Relaxed structures from a DFT study of the reaction Al-O + CH3OH → Al-OCH3 + H-O of one molecule with one Al-O bond in amorphous Al2O3

They can include metastable forms, forms that only their symmetry keeps from distorting, and reference structures, such as a clean host or a free molecule. Many lattices were held, and may come from another functional. Learned potentials proposed many of the starting structures, and made any amorphous part.

A cell of the film with the gas or its products, at a minimum along the reaction's path (44 Al, 1 C, 4 H and 67 O atoms), relaxed in r2SCAN+rVV10:
116
Lattice="10.6139 0.2019 -0.0812 0.2051 10.4397 0.0817 -0.0817 0.0798 10.5084" pbc="T T T"
O 9.418 0.788 0.049
Al 2.722 0.365 0.064
O 2.817 6.103 0.104
Al 6.697 8.192 0.193
O 5.545 1.733 0.352
O 0.629 4.565 0.407
O 4.982 7.849 0.385
Al 4.877 3.368 0.679
O 8.637 5.12 0.741
Al 9.163 7.183 0.678
Al 1.189 6.285 0.798
Al 0.154 1.495 0.913
O 5.547 5.081 0.905
O 6.883 9.902 0.863
O 1.918 2.115 1.016
Al 4.282 6.399 1.002
Al 0.659 8.895 1.097
Al 8.615 10.356 1.253
O 9.511 8.883 1.418
Al 5.334 0.445 1.582
O 9.853 2.943 1.652
Al 7.151 5.136 1.721
O 7.438 7.22 1.664
O 1.797 7.745 1.809
O 3.791 10.503 1.761
O 10.36 6.468 1.868
Al 10.319 4.697 2.01
O 1.009 10.447 1.967
O 4.238 3.133 2.363
O 6.963 3.389 2.357
O 8.483 0.904 2.59
Al 2.472 2.894 2.606
O 3.941 6.428 2.753
Al 8.586 2.727 2.856
O 1.245 4.099 2.928
Al 2.497 10.392 2.981
O 5.958 0.923 3.175
Al 2.504 7.389 3.337
Al 5.655 2.649 3.374
Al 7.431 7.616 3.399
O 9.237 4.44 3.465
O 6.854 5.667 3.511
O 2.337 1.503 3.682
Al 5.21 6.301 3.947
O 5.755 7.953 3.97
O 2.693 9.01 4.02
Al 7.768 0.565 4.219
O 7.781 9.197 4.173
O 1.63 6.289 4.312
O 8.208 2.296 4.555
O 8.65 7.004 4.625
Al 1.155 4.555 4.692
Al 8.323 5.304 4.651
O 2.687 3.708 4.91
O 5.28 2.778 5.083
Al 6.079 9.121 5.343
Al 1.994 1.98 5.379
O 0.393 2.812 5.38
O 4.942 5.471 5.392
Al 9.114 8.549 5.377
O 4.644 10.19 5.409
O 9.413 10.444 5.477
O 0.281 8.299 5.64
O 1.626 0.227 5.841
O 6.766 0.369 5.826
Al 9.337 2.822 5.813
Al 4.075 3.914 5.917
Al 3.163 9.331 5.868
Al 1.405 6.971 5.979
O 3.137 7.521 6.023
Al 5.152 1.248 6.06
O 8.563 4.415 6.143
O 0.538 5.376 6.184
Al 0.342 9.948 6.359
O 3.38 1.99 6.558
O 5.793 7.933 6.624
Al 4.528 6.608 6.845
H 6.091 4.458 6.939
O 8.284 8.729 6.969
O 9.174 1.77 7.199
Al 8.405 10.584 7.155
O 6.426 3.641 7.377
O 3.861 4.909 7.365
O 3.319 9.523 7.73
O 5.173 1.03 7.82
O 6.972 6.049 7.819
Al 8.045 4.695 7.873
Al 0.473 5.497 7.912
O 1.172 7.144 7.875
O 10.527 9.937 7.943
Al 3.41 0.836 8.017
Al 7.172 7.768 8.007
H 4.728 3.172 8.466
C 5.722 3.542 8.626
O 1.659 4.482 8.618
O 9.578 5.381 8.569
O 4.088 6.944 8.585
O 7.602 0.619 8.717
Al 0.803 8.541 8.926
Al 9.018 1.8 9.013
Al 3.209 5.335 9
O 6.128 8.958 8.971
H 5.715 4.54 9.08
Al 4.325 8.628 9.093
O 2.37 1.585 9.184
H 6.31 2.876 9.231
O 8.263 3.419 9.182
Al 5.915 0.384 9.288
O -0.014 2.516 9.746
O 8.004 7.669 9.783
O 4.336 10.309 9.843
Al 1.755 3.178 9.864
Al 9.597 4.29 10.018
O 3.488 3.857 10.127
O 1.663 9.546 10.204
O 0.133 7.543 10.285

A cell of the film with the gas or its products, at a minimum along the reaction's path (44 Al, 1 C, 4 H and 67 O atoms), relaxed in r2SCAN+rVV10:
116
Lattice="10.6139 0.2019 -0.0812 0.2051 10.4397 0.0817 -0.0817 0.0798 10.5084" pbc="T T T"
Al 2.709 0.371 0.039
O 9.393 0.788 0.035
O 2.832 6.07 0.107
O 5.611 1.703 0.214
Al 6.684 8.187 0.216
O 0.637 4.54 0.41
O 4.962 7.856 0.397
Al 5.028 3.432 0.465
O 8.622 5.099 0.711
Al 9.168 7.168 0.671
Al 1.196 6.263 0.782
Al 0.144 1.466 0.903
O 6.882 9.885 0.88
O 1.91 2.053 0.964
O 5.521 5.156 1.045
Al 4.255 6.423 1.049
Al 0.665 8.878 1.091
Al 8.611 10.336 1.246
O 9.52 8.869 1.396
Al 5.341 0.493 1.538
O 9.869 2.933 1.647
Al 7.16 5.146 1.73
O 7.457 7.202 1.674
O 3.802 10.516 1.731
O 1.797 7.72 1.795
O 10.36 6.439 1.856
Al 10.366 4.669 2.021
O 1.001 10.43 1.97
O 4.302 3.077 2.244
O 7.001 3.385 2.339
Al 2.537 2.865 2.501
O 8.503 0.886 2.581
Al 8.603 2.705 2.849
O 3.908 6.446 2.792
O 1.306 4.059 2.91
Al 2.509 10.395 2.958
O 5.972 0.935 3.147
Al 5.662 2.662 3.341
Al 2.469 7.379 3.346
Al 7.449 7.583 3.409
O 9.284 4.418 3.491
O 6.87 5.64 3.528
O 2.382 1.517 3.647
Al 5.208 6.279 3.939
O 5.78 7.919 3.98
O 2.66 9.008 3.998
O 7.814 9.164 4.148
Al 7.759 0.538 4.194
O 1.572 6.269 4.294
O 8.212 2.272 4.544
Al 8.314 5.267 4.647
Al 1.163 4.525 4.684
O 8.651 6.965 4.66
O 2.695 3.706 4.965
O 5.322 2.763 5.096
Al 2.008 1.976 5.349
O 0.391 2.796 5.362
O 4.938 5.458 5.383
Al 9.118 8.526 5.374
Al 6.087 9.059 5.362
O 4.638 10.105 5.373
O 9.4 10.415 5.477
O 0.282 8.288 5.633
O 1.614 0.218 5.805
O 6.756 0.321 5.792
Al 9.34 2.79 5.799
Al 3.133 9.298 5.835
Al 4.114 3.917 5.924
Al 5.113 1.175 5.999
Al 1.39 6.949 5.961
O 3.131 7.485 5.975
O 8.476 4.364 6.167
O 0.519 5.351 6.187
Al 0.337 9.941 6.351
O 3.394 1.913 6.518
O 5.821 7.849 6.641
Al 4.495 6.569 6.834
O 8.269 8.681 6.969
Al 8.4 10.545 7.14
O 9.18 1.734 7.175
H 6.096 3.883 7.352
O 3.847 4.893 7.367
O 5.155 0.873 7.745
O 3.27 9.457 7.706
Al 8.19 4.787 7.877
Al 0.536 5.503 7.913
O 1.198 7.147 7.853
O 10.514 9.915 7.933
Al 3.39 0.762 7.984
O 6.951 5.972 7.988
Al 7.151 7.746 8.038
H 4.797 2.969 8.158
C 5.804 3.344 8.264
H 6.507 2.549 8.435
O 1.674 4.457 8.615
O 9.646 5.451 8.604
O 4.103 6.916 8.585
O 7.595 0.608 8.688
Al 0.815 8.532 8.914
Al 9.024 1.785 8.984
Al 3.254 5.274 9.023
O 6.116 8.937 8.985
O 2.34 1.546 9.118
O 8.306 3.443 9.062
H 6.208 5.117 9.063
Al 4.313 8.6 9.096
Al 5.899 0.387 9.276
O 5.804 4.23 9.37
O -0.027 2.501 9.734
Al 1.759 3.133 9.825
O 7.992 7.664 9.793
O 4.303 10.293 9.806
Al 9.613 4.28 10.022
O 3.452 3.788 10.123
O 1.649 9.544 10.2
O 0.144 7.521 10.268

A cell of the film after the reaction (44 Al, 1 C, 4 H and 67 O atoms), relaxed in r2SCAN+rVV10:
116
Lattice="10.6139 0.2019 -0.0812 0.2051 10.4397 0.0817 -0.0817 0.0798 10.5084" pbc="T T T"
Al 2.701 0.341 0.061
O 9.441 0.718 0.051
O 2.794 6.095 0.106
Al 6.68 8.173 0.21
O 5.57 1.693 0.316
O 0.597 4.535 0.413
O 4.966 7.837 0.398
Al 4.888 3.339 0.612
O 8.598 5.128 0.703
Al 9.139 7.12 0.683
Al 1.166 6.257 0.802
Al 0.144 1.456 0.919
O 5.534 5.059 0.889
O 6.884 9.88 0.859
O 1.897 2.075 1.012
Al 4.27 6.373 0.997
Al 0.64 8.869 1.112
Al 8.613 10.313 1.253
O 9.491 8.832 1.419
Al 5.323 0.42 1.568
O 9.847 2.925 1.63
Al 7.134 5.101 1.711
O 7.423 7.213 1.664
O 1.772 7.713 1.823
O 3.779 10.492 1.756
O 10.346 6.426 1.883
Al 10.357 4.656 2.03
O 0.997 10.418 1.992
O 4.253 3.084 2.307
O 6.963 3.358 2.337
O 8.486 0.88 2.568
Al 2.497 2.861 2.57
Al 8.582 2.7 2.835
O 3.958 6.425 2.757
O 1.288 4.071 2.951
Al 2.497 10.393 2.987
O 5.964 0.889 3.153
Al 5.648 2.613 3.344
Al 2.516 7.388 3.34
O 9.229 4.403 3.433
Al 7.439 7.598 3.403
O 6.851 5.642 3.495
O 2.377 1.504 3.688
Al 5.224 6.294 3.954
O 5.777 7.944 4.008
O 2.718 9.011 4.014
Al 7.778 0.542 4.201
O 7.819 9.177 4.158
O 1.685 6.271 4.336
O 8.258 2.253 4.532
Al 8.336 5.261 4.626
O 8.633 6.97 4.648
Al 1.263 4.533 4.728
O 2.808 3.718 4.978
O 5.327 2.757 5.05
Al 2.082 2.003 5.397
O 0.463 2.809 5.386
Al 9.123 8.535 5.364
Al 6.087 9.101 5.388
O 4.673 10.183 5.446
O 5.014 5.555 5.458
O 9.429 10.437 5.477
O 0.282 8.29 5.622
O 1.638 0.238 5.835
O 6.786 0.351 5.822
Al 9.395 2.79 5.775
Al 3.163 9.372 5.873
Al 4.262 3.949 5.994
Al 1.374 6.952 5.99
O 3.072 7.581 6.042
Al 5.195 1.266 6.094
O 8.549 4.344 6.099
O 0.509 5.358 6.16
Al 0.361 9.938 6.35
O 3.443 1.957 6.588
O 5.792 7.891 6.681
Al 4.372 6.657 6.843
H 6.589 5.942 6.92
O 8.286 8.73 6.955
Al 8.423 10.592 7.133
O 9.18 1.781 7.197
O 3.691 4.999 7.313
O 6.295 3.684 7.372
O 7.158 6.071 7.7
O 3.343 9.53 7.741
Al 7.944 4.427 7.809
O 5.221 1.039 7.86
Al 0.398 5.433 7.893
O 1.113 7.095 7.881
O 10.539 9.919 7.933
Al 7.2 7.845 8.046
Al 3.457 0.832 8.051
H 4.645 3.224 8.5
O 9.498 5.225 8.51
C 5.605 3.707 8.595
O 1.598 4.455 8.633
O 4.081 6.952 8.609
O 7.642 0.549 8.715
H 5.469 4.747 8.934
Al 0.78 8.506 8.932
Al 9.029 1.738 9.023
Al 3.146 5.326 8.997
O 6.126 8.968 8.998
Al 4.323 8.637 9.109
O 2.359 1.561 9.181
O 8.195 3.307 9.243
Al 5.948 0.416 9.33
H 6.192 3.19 9.363
O 10.578 2.677 9.666
O 7.962 7.606 9.766
Al 1.721 3.147 9.858
O 4.332 10.308 9.858
Al 9.544 4.237 10.021
O 3.434 3.845 10.146
O 1.643 9.512 10.214
O 0.102 7.504 10.287

A cell of the film with the gas or its products, at a minimum along the reaction's path (44 Al, 1 C, 4 H and 67 O atoms), relaxed in r2SCAN+rVV10:
116
Lattice="10.3617 -0.0377 0.2703 -0.0327 10.7038 -0.0019 0.276 0.0016 10.5799" pbc="T T T"
Al 4.806 2.1 0.467
Al 5.303 4.971 0.497
O 2.31 10.032 0.462
O 5.111 0.319 0.629
O 3.894 3.839 0.61
Al 1.838 7.405 0.725
O 9.829 9.732 0.682
O 9.45 5.233 0.889
Al 7.826 5.992 0.863
Al 4.485 7.904 1
O 1.896 5.782 1.437
O 6.732 4.6 1.555
O 4.901 6.311 1.587
O 7.452 0.365 1.65
Al 2.217 3.997 1.678
O 0.317 7.643 1.682
O 10.079 1.286 1.769
Al 0.167 5.797 2.004
O 2.41 2.042 2.067
O 2.958 8.262 2.136
Al 2.707 10.06 2.099
O 5.347 2.366 2.205
Al 5.881 10.427 2.219
O 7.591 7.045 2.279
Al 10.116 9.211 2.387
O 5.413 8.649 2.451
Al 8.52 1.244 2.616
O 0.557 4.103 2.627
Al 0.95 1.324 2.709
Al 6.631 3.429 2.832
O 4.061 0.205 2.914
O 1.118 10.254 2.855
O 8.315 2.947 3
Al 5.952 6.875 2.994
Al 3.829 2.203 3.143
O 3.339 3.997 3.235
O 8.935 8.88 3.662
O 9.737 6.09 3.894
Al 3.323 7.887 3.853
Al 9.762 3.383 4.046
Al 8.303 7.235 3.966
O 6.319 10.622 4.008
O 4.585 6.696 4.136
O 8.907 0.603 4.199
O 0.487 2.044 4.241
Al 3.466 5.316 4.336
O 2.188 6.59 4.322
O 7.09 5.965 4.364
O 6.106 3.571 4.526
Al 4.721 -0.015 4.647
O 4.153 1.738 4.833
O 3.308 9.37 4.806
Al 7.841 9.931 4.753
Al 0.58 6.359 4.896
O 7.097 8.358 5.297
O 8.742 3.53 5.496
Al 7.249 4.637 5.479
Al 9.942 0.846 5.687
Al 4.861 3.122 5.724
O 3.774 4.565 5.891
O 0.647 4.923 5.915
O 0.799 10.348 5.918
O 10.254 7.588 6.047
Al 2.516 9.974 6.273
O 5.134 10.115 6.343
O 8.504 10.511 6.427
H 9.546 5.485 6.488
Al 5.944 8.486 6.652
O 8.577 5.404 6.758
Al 0.309 8.877 6.827
O 6.102 4.686 6.862
H 8.334 7.401 6.964
O 2.948 0.769 7.104
O 10.34 1.995 7.101
O 5.239 2.303 7.226
Al 9.337 3.5 7.255
Al 4.433 5.55 7.324
O 4.858 7.258 7.271
O 2.057 8.692 7.388
Al 1.471 4.763 7.459
Al 4.838 0.631 7.626
C 8.23 6.513 7.561
Al 1.516 1.712 7.656
H 7.187 6.307 7.809
O 2.649 5.984 7.878
O 2.282 3.274 7.953
O 7.858 3.025 8.082
O 6.977 8.72 8.149
Al 8.133 10.146 8.119
Al 6.103 3.507 8.268
H 8.886 6.526 8.428
O 9.654 9.052 8.469
O 6.499 0.46 8.574
O 10.294 4.405 8.616
Al 2.689 7.58 8.658
O 4.609 4.482 8.804
O 4.135 10.128 8.845
O 1.222 0.866 9.21
O 8.74 0.437 9.456
Al 7.886 1.982 9.531
Al 3.212 3.527 9.536
Al 7.045 7.553 9.527
Al 2.862 0.314 9.699
O 1.199 7.601 9.7
O 3.78 1.834 9.768
Al 5.65 10.113 9.754
O 6.354 2.815 10.011
O 6.738 5.879 10.041
Al 10.025 8.414 10.098
O 3.592 7.498 10.234
O 8.601 7.44 10.341
O 9.361 2.536 10.4
Al 10.364 3.965 10.378
O 1.708 3.725 10.523
O 5.978 8.564 10.461
Al 10.099 0.762 10.605

A cell of the film with the gas or its products, at a minimum along the reaction's path (44 Al, 1 C, 4 H and 67 O atoms), relaxed in r2SCAN+rVV10:
116
Lattice="10.3617 -0.0377 0.2703 -0.0327 10.7038 -0.0019 0.276 0.0016 10.5799" pbc="T T T"
Al 4.773 2.092 0.491
Al 5.287 4.958 0.503
O 2.276 10.05 0.458
O 5.074 0.304 0.645
O 3.87 3.835 0.62
Al 1.833 7.408 0.719
O 9.814 9.726 0.666
O 9.432 5.229 0.882
Al 7.809 5.994 0.856
Al 4.487 7.899 0.992
O 1.881 5.783 1.429
O 7.425 0.37 1.63
O 6.712 4.607 1.571
O 4.881 6.305 1.586
Al 2.2 4.001 1.683
O 0.311 7.649 1.669
O 10.072 1.268 1.766
Al 0.149 5.803 1.991
O 2.402 2.044 2.073
O 2.956 8.271 2.123
Al 2.706 10.067 2.089
O 5.329 2.373 2.221
Al 5.867 10.421 2.226
O 7.582 7.048 2.271
Al 10.111 9.217 2.368
O 5.397 8.642 2.456
Al 8.504 1.233 2.599
O 0.535 4.111 2.623
Al 0.945 1.31 2.707
Al 6.619 3.433 2.847
O 4.05 0.209 2.929
O 1.116 10.244 2.856
O 8.301 2.937 2.969
Al 5.954 6.846 2.988
Al 3.813 2.215 3.164
O 3.315 4.008 3.246
O 8.907 8.907 3.62
Al 3.36 7.91 3.837
O 9.732 6.125 3.878
Al 9.738 3.352 4.011
Al 8.284 7.263 3.973
O 6.319 10.626 4.006
O 4.594 6.695 4.139
O 8.902 0.624 4.195
O 0.497 2.051 4.231
Al 3.461 5.332 4.34
O 2.199 6.626 4.312
O 7.097 5.965 4.364
O 6.126 3.584 4.545
Al 4.726 0.003 4.658
Al 7.847 9.942 4.747
O 4.164 1.757 4.848
Al 0.567 6.513 4.839
O 3.316 9.379 4.814
O 7.111 8.36 5.281
O 8.754 3.468 5.479
Al 7.291 4.659 5.511
Al 9.926 0.892 5.689
Al 4.882 3.147 5.744
O 3.757 4.576 5.896
O 10.225 7.75 5.939
O 0.653 5.109 5.954
O 0.811 10.429 5.952
Al 2.52 9.988 6.274
O 5.149 10.117 6.346
H 9.97 5.259 6.449
O 8.505 10.527 6.428
Al 5.956 8.474 6.636
O 8.642 5.311 6.733
Al 0.29 8.944 6.816
O 6.086 4.673 6.87
H 8.408 7.311 6.996
O 2.958 0.774 7.119
O 10.324 2.041 7.101
O 5.227 2.3 7.243
Al 9.248 3.498 7.281
Al 4.434 5.555 7.33
O 4.856 7.262 7.261
O 2.036 8.702 7.375
Al 1.472 4.777 7.516
Al 4.835 0.625 7.632
Al 1.502 1.713 7.636
C 8.366 6.401 7.573
O 2.279 3.275 7.948
O 2.651 5.996 7.895
H 7.348 6.212 7.94
O 7.808 2.992 8.112
O 6.994 8.694 8.117
Al 8.122 10.137 8.116
Al 6.075 3.503 8.29
H 9.081 6.418 8.392
O 9.646 9.056 8.467
O 6.485 0.444 8.597
O 10.289 4.378 8.618
Al 2.682 7.603 8.655
O 4.591 4.484 8.818
O 4.119 10.116 8.848
O 1.204 0.871 9.193
O 8.731 0.431 9.448
Al 3.199 3.518 9.544
Al 7.04 7.531 9.491
Al 7.846 1.954 9.562
Al 2.84 0.314 9.685
O 1.192 7.602 9.693
O 3.763 1.828 9.775
Al 5.625 10.104 9.77
O 6.323 2.808 10.039
O 6.718 5.867 10.045
Al 10.01 8.404 10.088
O 3.585 7.513 10.229
O 8.589 7.425 10.319
O 9.331 2.525 10.415
Al 10.341 3.947 10.387
O 5.983 8.549 10.445
O 1.688 3.716 10.523
Al 10.089 0.754 10.594

A cell of the film after the reaction (44 Al, 1 C, 4 H and 67 O atoms), relaxed in r2SCAN+rVV10:
116
Lattice="10.3617 -0.0377 0.2703 -0.0327 10.7038 -0.0019 0.276 0.0016 10.5799" pbc="T T T"
Al 4.787 2.064 0.399
Al 5.248 4.964 0.442
O 2.279 10.004 0.409
O 5.082 0.284 0.559
O 3.857 3.82 0.557
O 9.786 9.709 0.613
Al 1.777 7.375 0.674
O 9.392 5.233 0.845
Al 7.761 5.994 0.797
Al 4.44 7.882 0.92
O 1.827 5.76 1.403
O 6.675 4.591 1.489
O 4.831 6.292 1.533
O 7.428 0.258 1.565
Al 2.158 3.982 1.63
O 0.254 7.624 1.626
O 10.035 1.253 1.712
O 2.348 2.038 2.014
Al 0.096 5.797 1.975
Al 2.666 10.014 2.05
O 5.299 2.338 2.136
O 2.886 8.22 2.094
Al 5.841 10.387 2.14
O 7.518 7.052 2.21
O 5.368 8.64 2.336
Al 10.063 9.193 2.322
Al 8.456 1.174 2.523
O 0.474 4.101 2.599
Al 0.908 1.284 2.655
O 4.005 0.19 2.849
O 8.227 2.879 2.841
Al 6.564 3.418 2.76
O 1.072 10.222 2.797
Al 5.864 6.879 2.937
Al 3.782 2.179 3.079
O 3.273 3.975 3.185
O 8.902 8.875 3.617
Al 3.126 7.837 3.83
Al 9.629 3.276 3.885
O 9.636 6.098 3.857
Al 8.199 7.246 3.903
O 6.276 10.607 3.931
O 8.881 0.616 4.13
O 4.467 6.725 4.069
O 0.468 2.05 4.183
Al 3.421 5.303 4.275
O 6.971 5.977 4.283
O 2.049 6.484 4.286
O 6.088 3.573 4.452
Al 4.637 10.665 4.567
O 3.203 9.354 4.73
Al 7.806 9.939 4.691
O 4.137 1.732 4.767
Al 0.416 6.232 4.906
O 7.067 8.351 5.206
H 1.181 3.886 5.267
O 8.691 3.449 5.354
Al 7.252 4.671 5.423
Al 9.879 0.875 5.659
Al 4.871 3.121 5.666
O 3.726 4.536 5.823
O 0.824 4.639 5.786
O 0.732 10.355 5.899
O 10.377 7.482 6.149
Al 2.469 9.982 6.216
O 5.06 10.07 6.255
O 8.441 10.535 6.362
O 8.612 5.338 6.571
Al 5.915 8.451 6.567
O 6.037 4.641 6.772
Al 0.296 8.87 6.826
H 8.312 7.319 6.893
O 2.903 0.78 7.03
O 10.303 2.068 7.034
Al 9.264 3.643 7.121
O 5.212 2.271 7.166
O 4.84 7.227 7.196
Al 4.41 5.527 7.251
C 8.3 6.389 7.437
O 2.042 8.737 7.382
Al 4.799 0.597 7.543
Al 1.476 4.735 7.502
Al 1.456 1.696 7.602
O 2.615 5.995 7.797
H 7.283 6.185 7.814
O 2.258 3.24 7.931
O 7.838 3.07 8.015
O 6.97 8.674 8.031
Al 8.07 10.144 8.055
Al 6.068 3.49 8.199
H 9.015 6.423 8.256
O 9.602 9.073 8.427
O 6.444 0.389 8.471
O 10.276 4.459 8.548
Al 2.636 7.581 8.613
O 4.564 4.458 8.739
O 4.08 10.116 8.776
O 1.18 0.842 9.152
O 8.689 0.463 9.38
Al 6.998 7.497 9.39
Al 7.904 2.036 9.454
Al 3.192 3.495 9.505
Al 2.819 0.29 9.645
O 1.137 7.57 9.642
O 3.736 1.806 9.738
Al 5.601 10.079 9.679
O 6.328 2.771 9.933
O 6.677 5.846 9.974
Al 9.959 8.385 10.034
O 3.526 7.467 10.183
O 9.364 2.547 10.339
Al 10.329 3.995 10.318
O 8.537 7.409 10.25
O 5.915 8.506 10.331
Al 10.058 0.741 10.535
O 1.669 3.733 10.466

A cell of the film with the gas or its products, at a minimum along the reaction's path (44 Al, 1 C, 4 H and 67 O atoms), relaxed in r2SCAN+rVV10:
116
Lattice="10.3617 -0.0377 0.2703 -0.0327 10.7038 -0.0019 0.276 0.0016 10.5799" pbc="T T T"
Al 5.306 5.083 0.423
Al 4.896 2.197 0.497
O 2.504 10.082 0.516
O 5.202 0.423 0.606
O 3.964 3.905 0.672
O 9.918 9.817 0.695
Al 1.779 7.438 0.758
Al 4.371 8.109 0.829
Al 7.817 6.075 0.933
O 9.452 5.33 0.973
O 4.844 6.506 1.38
O 1.904 5.855 1.508
O 6.66 4.719 1.606
O 7.532 0.464 1.652
Al 2.261 4.071 1.733
O 10.153 1.361 1.793
O 0.301 7.702 1.756
O 2.455 2.135 2.105
Al 0.17 5.864 2.109
O 2.928 8.295 2.195
O 5.395 8.854 2.226
Al 2.754 10.091 2.183
Al 5.925 10.607 2.193
O 5.422 2.397 2.252
Al 10.141 9.294 2.411
O 7.493 7.024 2.469
Al 8.584 1.359 2.612
Al 1.014 1.384 2.74
O 0.608 4.179 2.68
Al 5.771 7.183 2.728
O 4.08 0.304 2.948
Al 6.669 3.52 2.863
O 1.151 10.314 2.872
O 8.37 3.066 2.972
Al 3.879 2.281 3.179
O 3.408 4.076 3.265
O 8.936 8.977 3.649
Al 3.168 7.903 3.925
O 6.374 -0.023 3.985
O 9.664 6.101 3.974
O 4.582 6.795 4.022
Al 9.823 3.419 4.062
Al 8.287 7.361 4.098
O 8.941 0.732 4.207
O 0.568 2.102 4.264
Al 3.462 5.375 4.384
O 2.123 6.578 4.451
O 6.235 3.662 4.577
Al 4.752 0.061 4.656
Al 7.885 10.061 4.736
O 7.158 6.068 4.781
O 3.298 9.423 4.817
O 4.261 1.839 4.863
Al 0.454 6.258 5.08
H 6.355 6.458 5.167
O 7.137 8.467 5.251
O 8.836 3.44 5.514
Al 9.961 1.002 5.737
Al 7.436 4.556 5.683
Al 4.971 3.226 5.773
O 3.858 4.654 5.922
O 0.788 10.437 5.921
O 0.789 4.776 5.963
O 10.263 7.678 6.016
Al 2.488 10.044 6.277
O 5.184 10.176 6.321
O 8.534 10.611 6.428
Al 6.04 8.59 6.65
O 8.706 5.362 6.768
Al 0.257 8.974 6.805
O 6.13 4.676 6.906
H 8.43 7.35 7.008
O 2.984 0.84 7.058
O 5.04 7.257 7.099
O 10.426 2.109 7.166
Al 9.529 3.756 7.233
O 5.279 2.376 7.285
Al 4.518 5.618 7.369
O 2.014 8.765 7.402
Al 1.597 4.799 7.502
Al 4.868 0.694 7.59
C 8.372 6.438 7.577
Al 1.595 1.798 7.692
O 2.736 6.073 7.886
H 7.335 6.276 7.909
O 2.415 3.333 8.023
O 7.99 3.168 8.1
O 7.102 8.758 8.092
Al 8.153 10.265 8.129
Al 6.2 3.553 8.319
H 9.057 6.486 8.43
O 6.543 0.48 8.503
O 9.665 9.153 8.494
O 10.45 4.54 8.706
Al 2.518 7.633 8.677
O 4.158 10.253 8.835
O 4.71 4.606 8.921
O 1.313 0.939 9.257
O 8.792 0.563 9.47
Al 8.054 2.162 9.548
Al 7.092 7.597 9.472
Al 3.286 3.605 9.611
O 1.082 7.588 9.739
Al 5.689 10.226 9.723
Al 2.942 0.412 9.769
O 3.849 1.926 9.838
O 6.461 2.866 10.03
O 6.845 5.927 10.052
Al 9.98 8.51 10.118
O 3.457 7.612 10.189
O 5.907 8.604 10.274
Al 10.449 4.106 10.441
O 9.488 2.648 10.456
O 8.547 7.598 10.48
Al 10.171 0.854 10.624
O 1.783 3.827 10.585

A cell of the film with the gas or its products, at a minimum along the reaction's path (44 Al, 1 C, 4 H and 67 O atoms), relaxed in r2SCAN+rVV10:
116
Lattice="10.6139 0.2019 -0.0812 0.2051 10.4397 0.0817 -0.0817 0.0798 10.5084" pbc="T T T"
O 9.439 0.936 0.034
O 3.058 5.698 0.031
Al 2.885 10.453 0.096
Al 6.602 8.135 0.226
O 5.763 1.688 0.299
O 4.884 7.76 0.349
Al 1.42 6.114 0.41
O 0.471 4.682 0.498
Al 5.027 3.292 0.635
Al 0.252 1.62 0.75
Al 9.082 7.145 0.652
O 8.613 5.145 0.79
O 6.869 9.849 0.825
O 5.54 5.048 0.929
O 1.899 2.407 0.961
Al 0.778 8.684 1.019
O 9.534 8.913 1.009
Al 8.606 10.368 1.081
Al 4.228 6.363 1.171
O 1.237 0.039 1.302
O 1.988 7.368 1.469
O 3.745 0.114 1.565
Al 5.468 0.486 1.591
O 9.893 2.92 1.665
O 7.37 7.276 1.714
Al 7.106 5.155 1.799
Al 10.335 4.684 2.088
O 10.069 6.518 2.113
O 4.297 3.081 2.325
O 6.987 3.363 2.365
O 8.325 0.848 2.49
Al 2.516 2.95 2.523
H 10.513 10.623 2.713
Al 8.591 2.654 2.825
H 10.409 7.148 2.774
Al 2.679 10.465 2.836
O 3.777 6.471 2.897
O 0.644 8.515 2.868
O 1.295 4.115 2.955
O 5.943 0.939 3.241
Al 2.181 7.491 3.202
Al 5.677 2.689 3.419
C 10.652 9.795 3.393
O 6.982 5.619 3.535
Al 7.247 7.439 3.525
O 2.325 1.538 3.605
O 9.347 4.33 3.583
H 9.656 9.507 3.678
O 2.853 9.069 3.839
O 5.635 7.941 4.085
Al 7.643 0.511 4.191
O 1.429 6.293 4.245
O 7.696 9.116 4.278
H 0.633 9.967 4.294
O 8.247 2.182 4.518
Al 4.409 6.777 4.494
Al 1.16 4.493 4.704
Al 8.322 5.246 4.653
O 8.63 6.958 4.766
O 2.723 3.723 5.064
O 5.361 2.745 5.158
Al 2.014 1.929 5.369
O 0.41 2.736 5.395
Al 6.097 9.082 5.416
O 4.679 10.159 5.433
O 4.955 5.466 5.458
Al 9.082 8.499 5.497
O 9.374 10.39 5.624
O 3.154 7.481 5.676
O 1.601 0.153 5.785
Al 9.338 2.752 5.785
O 0.258 8.232 5.796
Al 3.17 9.315 5.762
O 6.752 0.343 5.893
Al 1.409 6.907 5.943
Al 4.21 3.873 5.971
Al 5.135 1.211 6.12
O 8.439 4.294 6.165
O 0.578 5.28 6.195
Al 0.341 9.905 6.465
O 3.355 1.84 6.563
O 5.931 7.829 6.66
Al 5.27 6.146 7.126
O 8.339 8.701 7.114
O 9.145 1.772 7.227
Al 8.373 10.573 7.196
O 4.527 4.469 7.587
O 3.372 9.4 7.615
O 6.934 5.954 7.83
O 1.307 7.004 7.832
O 5.188 1.135 7.888
Al 8.116 4.702 7.869
Al 0.606 5.362 7.908
Al 3.435 0.709 8.05
Al 7.21 7.764 8.09
O 10.604 9.888 8.051
O 9.652 5.334 8.524
O 4.209 6.746 8.461
O 1.864 4.393 8.595
O 7.611 0.579 8.769
Al 0.803 8.346 8.855
Al 8.945 1.856 9.007
Al 3.554 5.049 8.97
Al 4.304 8.484 8.995
O 6.111 8.914 8.978
O 2.208 1.295 9.191
O 8.126 3.467 9.16
Al 5.905 0.41 9.334
O -0.018 2.644 9.656
Al 1.955 2.981 9.721
O 4.321 10.232 9.73
O 7.884 7.509 9.791
O 3.737 3.486 9.919
Al 9.545 4.32 10.044
O 1.894 9.065 10.043
O 0.103 7.286 10.185
